Relaxed point defects in Mg4CN4 (Pnma)

Each is one defect in a periodic cell, named by the atoms that it adds and removes. Nearby atoms may have rearranged, and its site needn't be the most stable one. Unless it was free, the lattice is the bulk crystal's, which may come from another functional.

One interstitial Cu atom (C12CuMg48N48, net moment 1 μB), relaxed in r2SCAN with the lattice free:
109
Lattice="0.145 -9.7443 -0.006 -10.014 -9.5902 -0.0008 0.2959 -19.4972 -12.7893" pbc="T T T"
N -2.186 -28.615 -12.462
N -2.321 -25.436 -12.522
N -2.323 -22.294 -12.526
Mg -8.574 -34.797 -12.227
Mg -8.634 -31.523 -12.212
C -3.279 -29.226 -12.183
Mg -8.691 -28.278 -12.208
C -3.288 -25.894 -11.904
C -3.294 -22.739 -11.907
N 0.227 -23.571 -11.354
N -4.131 -29.559 -11.252
N 0.272 -26.812 -11.346
N -4.204 -26.353 -11.257
N -4.221 -23.185 -11.259
N 0.165 -20.323 -11.348
Mg -6.203 -26.603 -11.089
Mg -6.233 -23.364 -11.063
Mg -6.158 -29.801 -11.028
Mg -0.944 -25.181 -10.749
Mg -0.993 -21.934 -10.743
Mg -1.077 -18.674 -10.739
N -7.087 -31.481 -10.229
N -7.157 -28.222 -10.189
N -7.183 -24.987 -10.205
Mg -8.454 -29.892 -9.827
Mg -8.49 -26.638 -9.82
Mg -8.53 -23.403 -9.834
Mg -3.406 -26.742 -9.362
Mg -3.5 -20.213 -9.367
Mg -3.447 -23.485 -9.338
N -2.105 -25.08 -8.965
N -2.157 -21.831 -8.966
N -2.206 -18.578 -8.929
Mg -5.969 -28.328 -8.431
Mg -6.012 -25.088 -8.44
Mg -6.06 -21.838 -8.439
Mg -1.156 -23.45 -8.1
Mg -1.215 -20.202 -8.089
Mg -1.26 -16.949 -8.083
N -9.23 -29.505 -7.925
N -9.277 -26.24 -7.921
N -9.318 -22.996 -7.938
N -4.856 -23.476 -7.83
N -4.908 -20.23 -7.831
N -4.954 -16.978 -7.829
C -8.318 -29.02 -7.288
C -8.363 -25.759 -7.285
C -8.406 -22.521 -7.293
Mg -3.655 -21.852 -6.967
Mg -3.702 -18.611 -6.969
Mg -3.756 -15.373 -6.961
N -7.397 -25.293 -6.672
N -7.442 -22.059 -6.675
N -7.5 -18.806 -6.668
N -2.079 -20.049 -6.123
N -2.128 -16.783 -6.117
N -2.164 -13.538 -6.128
Mg -5.805 -23.486 -5.856
Mg -5.856 -20.234 -5.861
Mg -5.906 -16.981 -5.862
C -1.164 -16.321 -5.499
C -1.198 -13.077 -5.512
C -1.266 -9.832 -5.499
N -4.615 -21.87 -4.972
N -4.67 -18.62 -4.993
N -4.718 -15.374 -4.98
N -0.252 -15.847 -4.854
N -0.282 -12.602 -4.874
N -0.361 -9.345 -4.854
Mg -8.306 -21.889 -4.711
Mg -8.384 -18.635 -4.706
Mg -8.416 -15.388 -4.699
Mg -3.517 -17.018 -4.358
Mg -3.545 -13.775 -4.385
Mg -3.604 -10.508 -4.365
N -7.378 -20.259 -3.835
N -7.436 -17.006 -3.838
N -7.462 -13.76 -3.815
Mg -6.093 -18.596 -3.503
Mg -6.123 -15.372 -3.46
Mg -6.17 -12.108 -3.458
Mg -1.051 -12.205 -2.975
Mg -1.158 -8.952 -2.951
Mg -1.19 -5.738 -2.946
N -2.374 -13.885 -2.616
N -2.425 -10.624 -2.601
N -2.512 -7.379 -2.571
Mg -8.646 -13.678 -2.053
Mg -8.55 -20.154 -2.05
Mg -8.594 -16.917 -2.035
Mg -3.31 -12.296 -1.778
Mg -3.333 -15.504 -1.708
Mg -3.444 -9.027 -1.654
N -5.543 -9.02 -1.576
N -5.349 -15.62 -1.534
N -5.388 -12.381 -1.485
N -9.755 -18.528 -1.438
N -9.804 -15.287 -1.426
N -9.833 -12.037 -1.425
C -6.25 -16.118 -0.889
C -6.309 -12.918 -0.851
C -6.424 -9.535 -0.91
Mg -0.938 -10.54 -0.558
Mg -1.003 -4.094 -0.555
Mg -1.024 -7.368 -0.533
N -7.205 -16.596 -0.272
N -7.26 -13.417 -0.273
N -7.344 -10.059 -0.267
Cu -4.793 -11.061 -0.179

One interstitial H atom (C12HMg48N48, charge +1), loosely relaxed in r2SCAN:
109
Lattice="0 -9.5164 0 -10.1438 0 0 0 0 -12.4549" pbc="T T T"
N -2.698 -8.671 -12.182
N -2.697 -5.501 -12.182
N -2.7 -2.33 -12.181
Mg -9.063 -8.781 -11.906
Mg -9.056 -5.609 -11.898
Mg -9.061 -2.438 -11.908
C -3.687 -8.224 -11.588
C -3.686 -5.054 -11.588
C -3.691 -1.881 -11.593
N -0.135 -7.195 -11.05
N -0.132 -4.021 -11.054
N -0.136 -0.849 -11.054
N -4.633 -7.775 -10.969
N -4.631 -4.603 -10.969
N -4.639 -1.427 -10.979
Mg -6.573 -7.229 -10.811
Mg -6.572 -4.06 -10.811
Mg -6.581 -0.887 -10.829
Mg -1.308 -8.789 -10.462
Mg -1.308 -5.616 -10.469
Mg -1.306 -2.448 -10.465
N -7.571 -8.827 -9.967
N -7.571 -5.65 -9.964
N -7.569 -2.478 -9.967
Mg -8.87 -7.222 -9.56
Mg -8.873 -4.048 -9.555
Mg -8.873 -0.883 -9.556
Mg -3.801 -7.217 -9.154
Mg -3.796 -4.054 -9.155
Mg -3.786 -0.877 -9.164
N -2.497 -8.818 -8.722
N -2.497 -5.652 -8.734
N -2.494 -2.48 -8.727
Mg -6.369 -8.791 -8.261
Mg -6.374 -5.624 -8.252
Mg -6.366 -2.452 -8.259
Mg -1.49 -7.237 -7.918
Mg -1.493 -4.076 -7.912
Mg -1.493 -0.899 -7.898
N -9.707 -7.796 -7.729
N -5.198 -7.206 -7.654
N -9.707 -4.611 -7.712
N -5.197 -4.034 -7.662
N -9.699 -1.437 -7.706
N -5.183 -0.858 -7.683
C -8.758 -8.229 -7.102
C -8.751 -5.041 -7.096
C -8.746 -1.845 -7.073
Mg -3.956 -8.796 -6.825
Mg -3.972 -5.627 -6.813
Mg -3.939 -2.476 -6.83
N -7.784 -8.642 -6.458
N -7.756 -5.467 -6.497
N -7.749 -2.256 -6.46
N -2.353 -4.008 -5.957
N -2.316 -7.165 -5.933
N -2.318 -0.823 -5.929
Mg -6.025 -0.881 -5.784
Mg -6.152 -7.192 -5.713
Mg -6.134 -4.036 -5.719
C -1.292 -6.844 -5.342
C -1.345 -3.657 -5.343
C -1.313 -0.465 -5.316
N -4.942 -8.809 -4.855
N -4.925 -5.629 -4.851
N -4.909 -2.46 -4.866
N -0.279 -6.554 -4.702
N -0.37 -3.326 -4.683
N -0.337 -0.127 -4.654
Mg -8.946 -8.318 -4.633
Mg -8.679 -2.526 -4.553
H -7.923 -0.573 -4.633
Mg -8.638 -5.524 -4.543
Mg -3.772 -7.222 -4.241
Mg -3.754 -4.055 -4.246
Mg -3.756 -0.873 -4.234
N -7.638 -7.137 -3.701
N -7.609 -4.001 -3.697
N -7.652 -0.861 -3.685
Mg -6.366 -8.724 -3.38
Mg -6.288 -2.478 -3.371
Mg -6.315 -5.599 -3.337
Mg -1.287 -8.81 -2.907
Mg -1.253 -5.634 -2.935
Mg -1.271 -2.46 -2.929
N -2.579 -7.205 -2.53
N -2.573 -4.037 -2.526
N -2.584 -0.865 -2.509
Mg -8.823 -7.159 -1.962
Mg -8.823 -4.009 -1.979
Mg -8.895 -0.82 -1.99
Mg -3.582 -8.794 -1.671
Mg -3.561 -5.621 -1.674
Mg -3.573 -2.458 -1.669
N -5.522 -1.886 -1.561
N -5.526 -8.259 -1.538
N -5.495 -5.069 -1.507
N -10.022 -8.757 -1.423
N -10.016 -5.592 -1.42
N -10.018 -2.428 -1.429
C -6.456 -7.799 -0.903
C -6.444 -4.62 -0.892
C -6.467 -1.442 -0.932
Mg -1.098 -7.189 -0.559
Mg -1.097 -4.025 -0.565
Mg -1.12 -0.852 -0.553
N -7.431 -7.344 -0.293
N -7.431 -4.17 -0.298
N -7.451 -0.995 -0.334

One interstitial H atom (C12HMg48N48, charge -1), loosely relaxed in r2SCAN:
109
Lattice="0 -9.5164 0 -10.1438 0 0 0 0 -12.4549" pbc="T T T"
H -5.821 -2.929 -12.405
N -2.721 -8.743 -12.171
N -2.729 -5.573 -12.182
N -2.73 -2.412 -12.185
Mg -9.02 -5.696 -11.959
Mg -9.07 -8.899 -11.926
Mg -9.016 -2.592 -11.945
C -3.711 -8.311 -11.571
C -3.716 -5.157 -11.565
C -3.696 -1.942 -11.575
N -0.137 -7.298 -11.068
N -0.136 -4.131 -11.067
N -0.143 -0.96 -11.068
N -4.661 -7.882 -10.943
N -4.663 -4.746 -10.917
Mg -6.629 -4.191 -10.885
N -4.624 -1.472 -10.942
Mg -6.595 -7.348 -10.782
Mg -6.58 -0.992 -10.772
Mg -1.314 -8.889 -10.471
Mg -1.308 -5.716 -10.479
Mg -1.31 -2.553 -10.478
N -7.565 -2.585 -9.954
N -7.581 -8.925 -9.924
N -7.585 -5.757 -9.95
Mg -8.897 -7.323 -9.559
Mg -8.88 -4.155 -9.564
Mg -8.89 -0.991 -9.571
Mg -3.817 -7.307 -9.115
Mg -3.818 -4.143 -9.117
Mg -3.812 -0.96 -9.107
N -2.5 -8.905 -8.737
N -2.496 -5.736 -8.744
N -2.502 -2.563 -8.743
Mg -6.395 -8.877 -8.19
Mg -6.385 -5.71 -8.222
Mg -6.383 -2.549 -8.218
Mg -1.522 -7.327 -7.88
Mg -1.519 -4.158 -7.886
Mg -1.522 -0.985 -7.881
N -9.723 -7.831 -7.704
N -9.715 -4.655 -7.709
N -9.724 -1.485 -7.721
N -5.21 -7.286 -7.603
N -5.212 -4.123 -7.609
N -5.215 -0.942 -7.612
C -8.778 -8.28 -7.083
C -8.768 -5.118 -7.1
C -8.772 -1.929 -7.108
Mg -4.012 -2.55 -6.752
Mg -4.004 -8.879 -6.743
Mg -4.005 -5.708 -6.731
N -7.788 -8.725 -6.491
N -7.777 -5.576 -6.524
N -7.778 -2.371 -6.523
N -2.388 -7.134 -5.935
N -2.402 -3.972 -5.949
N -2.386 -0.781 -5.937
Mg -6.176 -7.273 -5.584
Mg -6.193 -4.136 -5.633
Mg -6.175 -0.961 -5.622
C -1.383 -6.686 -5.367
C -1.408 -3.501 -5.38
C -1.387 -0.334 -5.36
N -0.432 -9.399 -4.758
N -4.944 -8.868 -4.778
N -0.422 -6.232 -4.778
N -4.952 -5.69 -4.765
N -0.46 -3.017 -4.797
N -4.949 -2.52 -4.805
Mg -8.607 -5.755 -4.562
Mg -8.651 -2.553 -4.581
Mg -8.625 -8.906 -4.541
Mg -3.771 -7.28 -4.196
Mg -3.78 -4.109 -4.198
Mg -3.77 -0.95 -4.203
N -7.691 -4.13 -3.797
N -7.632 -7.312 -3.69
N -7.64 -0.979 -3.707
Mg -6.325 -8.887 -3.257
Mg -6.336 -2.612 -3.27
Mg -6.3 -5.562 -3.147
Mg -1.288 -8.905 -2.903
Mg -1.272 -5.74 -2.916
Mg -1.269 -2.559 -2.915
N -2.561 -7.316 -2.5
N -2.515 -4.152 -2.527
N -2.573 -0.986 -2.493
Mg -8.848 -7.302 -1.999
Mg -8.788 -4.161 -2.001
Mg -8.854 -0.971 -2.008
N -5.414 -3.762 -1.776
Mg -3.61 -8.894 -1.659
Mg -3.641 -5.677 -1.682
Mg -3.636 -2.628 -1.694
N -5.391 -6.784 -1.547
N -5.442 -0.321 -1.529
N -10.018 -8.894 -1.418
N -10.023 -5.728 -1.42
N -10.003 -2.558 -1.424
C -6.396 -7.024 -0.897
C -6.442 -0.596 -0.884
C -6.237 -3.633 -0.724
Mg -1.115 -7.3 -0.584
Mg -1.092 -4.148 -0.603
Mg -1.106 -0.985 -0.582
N -7.418 -4.159 -0.412
N -7.433 -7.307 -0.287
N -7.472 -0.894 -0.272

One interstitial H atom (C8HMg32N32, net moment 1 μB), relaxed in r2SCAN with the lattice free:
73
Lattice="-0.0408 -6.5011 -0.0028 -10.1004 -0.0652 0.0792 0.201 16.2466 -12.7228" pbc="T T T"
N -2.516 10.81 -12.407
N -2.502 14.069 -12.41
Mg -8.805 10.47 -12.088
Mg -8.799 13.733 -12.083
C -3.462 11.294 -11.779
C -3.454 14.549 -11.789
N 0.043 8.944 -11.286
N 0.069 12.207 -11.319
N -4.399 8.538 -11.147
N -4.353 11.789 -11.122
Mg -6.401 8.803 -10.984
Mg -6.353 12.053 -10.977
Mg -1.144 7.312 -10.691
Mg -1.079 10.592 -10.727
N -7.361 7.167 -10.14
N -7.35 10.424 -10.118
Mg -8.655 12.066 -9.713
Mg -8.674 8.776 -9.645
Mg -3.581 5.695 -9.219
Mg -3.661 8.842 -9.23
N -2.345 10.446 -9.039
N -2.293 7.294 -8.895
Mg -6.191 10.512 -8.37
H -1.992 4.477 -8.267
Mg -6.239 7.262 -8.349
Mg -1.25 8.971 -8.088
N -9.697 4.693 -7.972
N -9.576 7.907 -7.874
N -5.048 5.643 -7.744
Mg -0.896 6.357 -7.723
N -5.044 8.907 -7.732
C -8.725 4.389 -7.283
C -8.767 7.444 -6.965
Mg -3.971 4.022 -6.79
Mg -3.867 7.284 -6.841
N -7.73 4.078 -6.637
N -7.523 7.34 -6.65
N -2.241 5.531 -6.175
N -2.308 2.33 -6.135
Mg -6.149 2.373 -5.797
Mg -6.126 5.722 -5.788
C -1.336 5.027 -5.498
C -1.399 1.85 -5.444
N -4.876 0.795 -4.887
N -4.882 4.05 -4.886
N -0.539 1.342 -4.757
N -0.466 4.527 -4.818
Mg -8.623 0.799 -4.685
Mg -8.58 4.057 -4.63
Mg -3.756 -0.818 -4.264
Mg -3.741 2.431 -4.259
N -7.647 -0.816 -3.778
N -7.622 2.431 -3.785
Mg -6.327 0.795 -3.396
Mg -6.299 4.046 -3.393
Mg -1.287 -2.415 -2.921
Mg -1.273 0.839 -2.898
N -2.584 -0.762 -2.513
N -2.57 2.493 -2.5
Mg -8.791 -0.873 -1.982
Mg -8.768 2.37 -1.982
Mg -3.562 -2.385 -1.634
Mg -3.542 0.864 -1.629
N -5.553 -2.056 -1.496
N -5.529 1.19 -1.501
N -9.964 -2.51 -1.352
N -9.946 0.737 -1.337
C -6.467 -4.824 -0.846
C -6.451 -1.566 -0.845
Mg -1.073 -4.06 -0.554
Mg -1.056 -0.818 -0.543
N -7.417 -4.35 -0.219
N -7.404 -1.089 -0.222

One N vacancy (C12Mg48N47, charge +3), loosely relaxed in r2SCAN:
107
Lattice="0 -9.5164 0 -10.1438 0 0 0 0 -12.4549" pbc="T T T"
N -2.795 -8.724 -12.163
N -2.789 -5.548 -12.183
N -2.791 -2.38 -12.182
Mg -9.059 -5.551 -11.799
Mg -9.061 -2.379 -11.796
Mg -8.926 -8.724 -11.578
C -3.855 -8.718 -11.528
C -3.845 -5.545 -11.545
C -3.847 -2.371 -11.543
N -0.174 -7.157 -11.108
N -0.19 -3.967 -11.05
N -0.176 -0.771 -11.107
N -4.885 -8.712 -10.852
N -4.871 -5.535 -10.866
N -4.873 -2.369 -10.864
Mg -6.54 -3.964 -10.763
Mg -6.523 -7.129 -10.727
Mg -6.524 -0.798 -10.726
Mg -1.368 -8.721 -10.466
Mg -1.354 -5.541 -10.415
Mg -1.352 -2.39 -10.418
N -7.663 -5.551 -9.962
N -7.663 -2.379 -9.96
N -7.67 -8.722 -9.913
Mg -8.941 -3.965 -9.487
Mg -8.948 -7.1 -9.433
Mg -8.948 -0.829 -9.434
Mg -3.861 -7.142 -9.182
Mg -3.862 -3.964 -9.188
Mg -3.863 -0.79 -9.18
N -2.576 -8.724 -8.747
N -2.582 -5.555 -8.738
N -2.579 -2.374 -8.74
Mg -6.434 -8.721 -8.219
Mg -6.43 -5.546 -8.238
Mg -6.427 -2.384 -8.238
Mg -1.469 -7.144 -7.921
N -9.94 -5.559 -7.878
Mg -1.463 -3.964 -7.927
N -9.94 -2.36 -7.876
Mg -1.468 -0.783 -7.918
N -9.945 -8.719 -7.85
N -5.251 -3.966 -7.654
N -5.256 -7.134 -7.648
N -5.257 -0.792 -7.646
C -8.92 -8.723 -7.155
C -8.92 -5.554 -7.173
C -8.92 -2.373 -7.172
Mg -3.993 -8.722 -6.866
Mg -3.984 -5.548 -6.867
Mg -3.985 -2.382 -6.872
N -7.87 -8.727 -6.515
N -7.875 -5.551 -6.527
N -7.874 -2.385 -6.526
N -2.255 -7.128 -5.921
N -2.254 -3.962 -5.939
N -2.257 -0.797 -5.918
Mg -6.143 -7.128 -5.662
Mg -6.143 -3.961 -5.679
Mg -6.144 -0.797 -5.661
C -1.206 -7.155 -5.29
C -1.211 -3.982 -5.294
C -1.209 -0.812 -5.285
N -4.877 -8.72 -4.825
N -4.888 -5.539 -4.837
N -4.885 -2.386 -4.838
Mg -8.662 -8.725 -4.55
N -0.191 -7.197 -4.572
Mg -8.684 -5.529 -4.568
N -0.19 -3.999 -4.589
Mg -8.689 -2.403 -4.57
N -0.195 -0.805 -4.564
Mg -3.735 -7.115 -4.254
Mg -3.693 -3.964 -4.269
Mg -3.738 -0.81 -4.251
N -7.554 -7.128 -3.71
N -7.592 -3.96 -3.681
N -7.557 -0.798 -3.706
Mg -6.259 -8.72 -3.292
Mg -6.25 -5.507 -3.312
Mg -6.248 -2.414 -3.312
Mg -1.38 -8.722 -3.246
Mg -1.19 -5.545 -2.978
Mg -1.191 -2.378 -2.974
N -2.448 -7.152 -2.481
N -2.481 -3.963 -2.52
N -2.451 -0.772 -2.48
Mg -8.584 -6.87 -2.008
Mg -8.82 -3.969 -1.984
Mg -8.589 -1.05 -2.007
Mg -3.614 -8.722 -1.679
Mg -3.641 -5.52 -1.728
Mg -3.643 -2.41 -1.726
N -5.246 -7.155 -1.591
N -5.274 -3.979 -1.645
N -5.25 -0.809 -1.586
N -9.989 -5.601 -1.384
N -9.983 -2.33 -1.385
C -6.303 -3.971 -0.955
C -6.28 -7.184 -0.922
C -6.285 -0.762 -0.919
Mg -1.146 -3.961 -0.571
Mg -1.323 -6.952 -0.499
Mg -1.323 -0.98 -0.498
N -7.355 -7.207 -0.309
N -7.356 -3.962 -0.321
N -7.361 -0.718 -0.307

One N vacancy (C12Mg48N47, charge +1), loosely relaxed in r2SCAN:
107
Lattice="0 -9.5164 0 -10.1438 0 0 0 0 -12.4549" pbc="T T T"
N -2.816 -5.549 -12.161
N -2.816 -2.382 -12.161
N -2.849 -8.723 -12.131
Mg -9.057 -5.547 -11.863
Mg -9.058 -2.38 -11.864
Mg -9.061 -8.722 -11.848
C -3.872 -8.717 -11.46
C -3.867 -5.547 -11.526
C -3.866 -2.372 -11.525
N -0.195 -7.135 -11.058
N -0.194 -3.964 -11.059
N -0.196 -0.793 -11.058
N -4.894 -5.545 -10.834
Mg -6.529 -3.963 -10.753
N -4.893 -2.364 -10.832
N -4.87 -8.711 -10.716
Mg -6.538 -7.118 -10.745
Mg -6.537 -0.807 -10.744
Mg -1.358 -8.723 -10.47
Mg -1.381 -5.55 -10.486
Mg -1.381 -2.379 -10.484
N -7.701 -8.722 -9.934
N -7.654 -5.539 -9.932
N -7.655 -2.388 -9.935
Mg -8.941 -7.082 -9.54
Mg -8.94 -3.964 -9.532
Mg -8.942 -0.845 -9.539
Mg -3.9 -7.149 -9.172
Mg -3.922 -3.966 -9.193
Mg -3.9 -0.782 -9.173
N -2.626 -5.54 -8.754
N -2.627 -2.391 -8.753
N -2.495 -8.724 -8.686
Mg -6.464 -8.723 -8.24
Mg -6.45 -5.544 -8.203
Mg -6.452 -2.382 -8.204
Mg -1.499 -3.965 -7.958
Mg -1.529 -7.04 -7.922
N -9.978 -5.663 -7.862
N -9.977 -2.277 -7.86
Mg -1.526 -0.891 -7.924
N -5.288 -7.153 -7.606
N -5.275 -3.962 -7.607
N -5.287 -0.776 -7.605
C -9.228 -8.734 -7.454
C -8.953 -5.622 -7.164
C -8.952 -2.316 -7.162
Mg -4.003 -8.723 -6.795
Mg -4.003 -5.533 -6.831
Mg -4 -2.394 -6.829
N -8.329 -8.725 -6.681
N -7.907 -5.588 -6.529
N -7.905 -2.346 -6.527
N -2.242 -3.967 -5.954
N -2.238 -7.136 -5.927
N -2.235 -0.796 -5.928
Mg -6.067 -7.094 -5.554
Mg -6.117 -3.964 -5.573
Mg -6.065 -0.835 -5.553
C -1.195 -7.137 -5.276
C -1.188 -3.972 -5.319
C -1.193 -0.805 -5.276
N -4.846 -8.721 -4.801
N -4.841 -5.548 -4.801
N -4.841 -2.383 -4.8
N -0.182 -7.138 -4.566
N -0.161 -3.976 -4.63
N -0.18 -0.812 -4.567
Mg -8.694 -8.722 -4.515
Mg -8.657 -5.543 -4.521
Mg -8.657 -2.387 -4.52
Mg -3.662 -7.133 -4.204
Mg -3.663 -3.966 -4.221
Mg -3.663 -0.796 -4.207
N -7.52 -7.138 -3.753
N -7.521 -0.788 -3.753
N -7.524 -3.964 -3.714
Mg -6.249 -8.721 -3.276
Mg -6.232 -5.542 -3.25
Mg -6.234 -2.385 -3.25
Mg -1.167 -5.555 -2.953
Mg -1.168 -2.37 -2.953
Mg -1.178 -8.721 -2.94
N -2.457 -7.136 -2.49
N -2.444 -3.963 -2.516
N -2.459 -0.791 -2.491
Mg -8.757 -7.142 -2.007
Mg -8.746 -3.964 -1.995
Mg -8.758 -0.787 -2.006
Mg -3.591 -8.723 -1.692
Mg -3.584 -5.543 -1.707
Mg -3.584 -2.386 -1.706
N -5.256 -7.149 -1.636
N -5.24 -3.977 -1.619
N -5.255 -0.808 -1.635
N -9.932 -8.722 -1.403
N -9.923 -5.548 -1.41
N -9.924 -2.382 -1.41
C -6.274 -7.146 -0.931
C -6.265 -3.972 -0.925
C -6.273 -0.798 -0.931
Mg -1.056 -7.128 -0.632
Mg -1.067 -3.965 -0.636
Mg -1.057 -0.8 -0.633
N -7.32 -7.142 -0.286
N -7.317 -3.965 -0.29
N -7.319 -0.787 -0.286

One N vacancy (C12Mg48N47, charge -1, atomic moments summing to 1 μB), loosely relaxed in r2SCAN:
107
Lattice="0 -9.5164 0 -10.1438 0 0 0 0 -12.4549" pbc="T T T"
N -2.785 -8.723 -12.184
N -2.818 -5.549 -12.163
N -2.82 -2.38 -12.163
Mg -9.054 -8.724 -11.799
Mg -9.072 -5.58 -11.785
Mg -9.072 -2.353 -11.787
C -3.834 -8.707 -11.541
C -3.867 -5.535 -11.523
C -3.869 -2.364 -11.524
N -0.193 -7.141 -11.03
N -0.205 -3.968 -11.027
N -0.194 -0.795 -11.032
N -4.858 -8.693 -10.85
Mg -6.563 -7.134 -10.767
N -4.892 -5.523 -10.829
N -4.894 -2.351 -10.83
Mg -6.564 -0.795 -10.767
Mg -6.555 -3.963 -10.721
Mg -1.347 -8.728 -10.42
Mg -1.369 -5.568 -10.436
Mg -1.37 -2.368 -10.437
N -7.666 -8.725 -10.077
N -7.682 -5.558 -9.925
N -7.682 -2.372 -9.924
Mg -8.965 -3.965 -9.471
Mg -8.955 -7.227 -9.373
Mg -8.958 -0.706 -9.381
Mg -3.886 -7.152 -9.167
Mg -3.875 -3.97 -9.172
Mg -3.887 -0.789 -9.166
N -2.617 -8.729 -8.726
N -2.59 -5.563 -8.721
N -2.589 -2.377 -8.722
Mg -6.629 -8.723 -8.195
Mg -6.456 -5.559 -8.217
Mg -6.455 -2.368 -8.217
Mg -1.405 -7.207 -7.907
Mg -1.454 -3.971 -7.922
Mg -1.406 -0.734 -7.909
N -9.914 -8.74 -7.843
N -9.942 -5.54 -7.804
N -9.944 -2.425 -7.807
N -5.306 -7.153 -7.626
N -5.259 -3.965 -7.638
N -5.304 -0.778 -7.626
C -8.711 -8.705 -7.218
C -8.908 -5.54 -7.129
C -8.911 -2.412 -7.131
Mg -4.055 -8.725 -6.86
Mg -3.974 -5.561 -6.854
Mg -3.973 -2.374 -6.855
N -7.852 -5.496 -6.493
N -7.855 -2.429 -6.496
N -2.288 -7.123 -5.926
N -2.253 -3.968 -5.925
N -2.288 -0.812 -5.927
Mg -6.118 -7.072 -5.612
Mg -6.163 -3.965 -5.639
Mg -6.117 -0.855 -5.613
C -1.24 -7.114 -5.284
C -1.202 -3.966 -5.292
C -1.239 -0.816 -5.288
Mg -8.727 -8.72 -4.827
N -4.893 -8.724 -4.837
N -4.871 -5.542 -4.821
N -4.87 -2.388 -4.823
N -0.223 -7.104 -4.578
N -0.174 -3.963 -4.605
N -0.221 -0.821 -4.584
Mg -8.685 -5.532 -4.528
Mg -8.686 -2.393 -4.529
Mg -3.705 -7.142 -4.234
Mg -3.694 -3.966 -4.239
Mg -3.704 -0.789 -4.235
N -7.566 -7.141 -3.801
N -7.565 -0.786 -3.802
N -7.551 -3.963 -3.671
Mg -6.322 -8.72 -3.346
Mg -6.263 -5.553 -3.28
Mg -6.263 -2.373 -3.282
Mg -1.181 -8.724 -2.959
Mg -1.186 -5.564 -2.946
Mg -1.186 -2.37 -2.947
N -2.483 -7.143 -2.519
N -2.468 -3.967 -2.521
N -2.481 -0.791 -2.52
Mg -8.789 -7.159 -2.037
Mg -8.765 -3.964 -1.956
Mg -8.788 -0.77 -2.037
Mg -3.609 -8.726 -1.718
N -5.261 -7.144 -1.679
Mg -3.597 -5.554 -1.712
Mg -3.597 -2.382 -1.714
N -5.26 -0.822 -1.678
N -5.235 -3.983 -1.613
N -9.956 -8.723 -1.395
N -9.946 -5.561 -1.398
N -9.946 -2.369 -1.4
C -6.282 -7.127 -0.976
C -6.282 -0.822 -0.976
C -6.26 -3.973 -0.917
Mg -1.068 -7.154 -0.585
Mg -1.059 -3.966 -0.594
Mg -1.068 -0.778 -0.586
N -7.326 -7.106 -0.336
N -7.307 -3.963 -0.277
N -7.327 -0.824 -0.336

One N vacancy (C12Mg48N47, charge -3), loosely relaxed in r2SCAN:
107
Lattice="0 -9.5164 0 -10.1438 0 0 0 0 -12.4549" pbc="T T T"
N -2.77 -5.548 -12.156
N -2.712 -2.366 -12.172
N -2.801 -8.726 -12.139
Mg -8.893 -5.443 -11.98
Mg -8.88 -2.377 -11.989
Mg -8.775 -8.864 -11.84
C -3.842 -8.735 -11.487
C -3.812 -5.597 -11.505
C -3.757 -2.401 -11.523
N -0.141 -7.14 -11.136
N -0.139 -3.955 -11.077
N -0.133 -0.79 -11.1
Mg -6.522 -3.955 -10.943
Mg -6.505 -0.841 -10.917
N -4.86 -8.744 -10.787
N -4.829 -5.633 -10.809
N -4.757 -2.436 -10.8
Mg -6.493 -7.146 -10.739
Mg -1.291 -8.721 -10.514
Mg -1.28 -5.537 -10.477
Mg -1.278 -2.379 -10.463
N -7.63 -8.727 -9.931
N -7.602 -5.557 -9.944
N -7.566 -2.388 -9.889
Mg -8.916 -7.122 -9.587
Mg -8.862 -3.956 -9.573
Mg -8.873 -0.836 -9.539
Mg -3.851 -7.13 -9.157
Mg -3.858 -3.952 -9.174
Mg -3.86 -0.786 -9.174
N -2.545 -8.714 -8.787
N -2.545 -5.545 -8.775
N -2.547 -2.368 -8.756
Mg -6.416 -8.732 -8.218
Mg -6.406 -5.543 -8.22
Mg -6.383 -2.382 -8.226
Mg -1.443 -3.959 -7.956
Mg -1.449 -0.773 -7.953
Mg -1.448 -7.136 -7.949
N -9.952 -5.549 -7.865
N -9.95 -2.357 -7.891
N -9.966 -8.711 -7.834
N -5.239 -7.141 -7.606
N -5.226 -3.97 -7.609
N -5.232 -0.783 -7.614
C -8.934 -8.708 -7.151
C -8.925 -5.562 -7.173
C -8.92 -2.375 -7.201
Mg -4.005 -8.727 -6.762
Mg -4.004 -5.543 -6.773
Mg -3.986 -2.368 -6.79
N -7.882 -2.392 -6.553
N -7.886 -8.706 -6.514
N -7.884 -5.575 -6.527
N -2.322 -3.976 -5.972
N -2.346 -0.771 -5.97
N -2.309 -7.143 -5.941
Mg -6.181 -3.955 -5.571
Mg -6.182 -0.795 -5.576
Mg -6.165 -7.133 -5.473
C -1.243 -7.151 -5.326
C -1.267 -4.008 -5.338
C -1.283 -0.836 -5.349
N -4.905 -2.372 -4.87
N -4.907 -8.717 -4.767
N -4.904 -5.541 -4.769
N -0.202 -7.162 -4.659
N -0.235 -4.033 -4.666
N -0.246 -0.892 -4.685
Mg -8.678 -8.721 -4.475
Mg -8.675 -5.556 -4.504
Mg -8.699 -2.392 -4.547
Mg -3.788 -3.929 -4.165
Mg -3.772 -7.129 -4.124
Mg -3.799 -0.806 -4.143
N -7.599 -3.956 -3.805
N -7.585 -0.813 -3.831
N -7.532 -7.127 -3.664
Mg -6.233 -2.381 -3.198
Mg -6.274 -8.879 -3.117
Mg -6.271 -5.386 -3.11
Mg -1.245 -2.356 -2.988
Mg -1.271 -8.692 -2.941
Mg -1.268 -5.536 -2.942
N -2.497 -3.94 -2.527
N -2.478 -0.768 -2.49
N -2.538 -7.124 -2.439
Mg -8.781 -7.129 -2.007
Mg -8.682 -3.93 -1.964
Mg -8.602 -0.914 -1.989
N -5.339 -3.793 -1.674
Mg -3.766 -2.363 -1.7
N -5.338 -0.903 -1.679
Mg -3.773 -8.857 -1.628
Mg -3.786 -5.351 -1.64
N -5.272 -7.092 -1.492
N -9.985 -5.561 -1.456
N -10.008 -2.35 -1.497
C -6.408 -3.088 -0.985
C -6.407 -1.626 -0.986
C -6.326 -7.128 -0.868
Mg -1.047 -3.928 -0.653
Mg -1.232 -6.982 -0.559
Mg -1.175 -0.939 -0.586
N -7.405 -7.169 -0.266
N -7.446 -3.84 -0.306
N -7.454 -0.882 -0.276
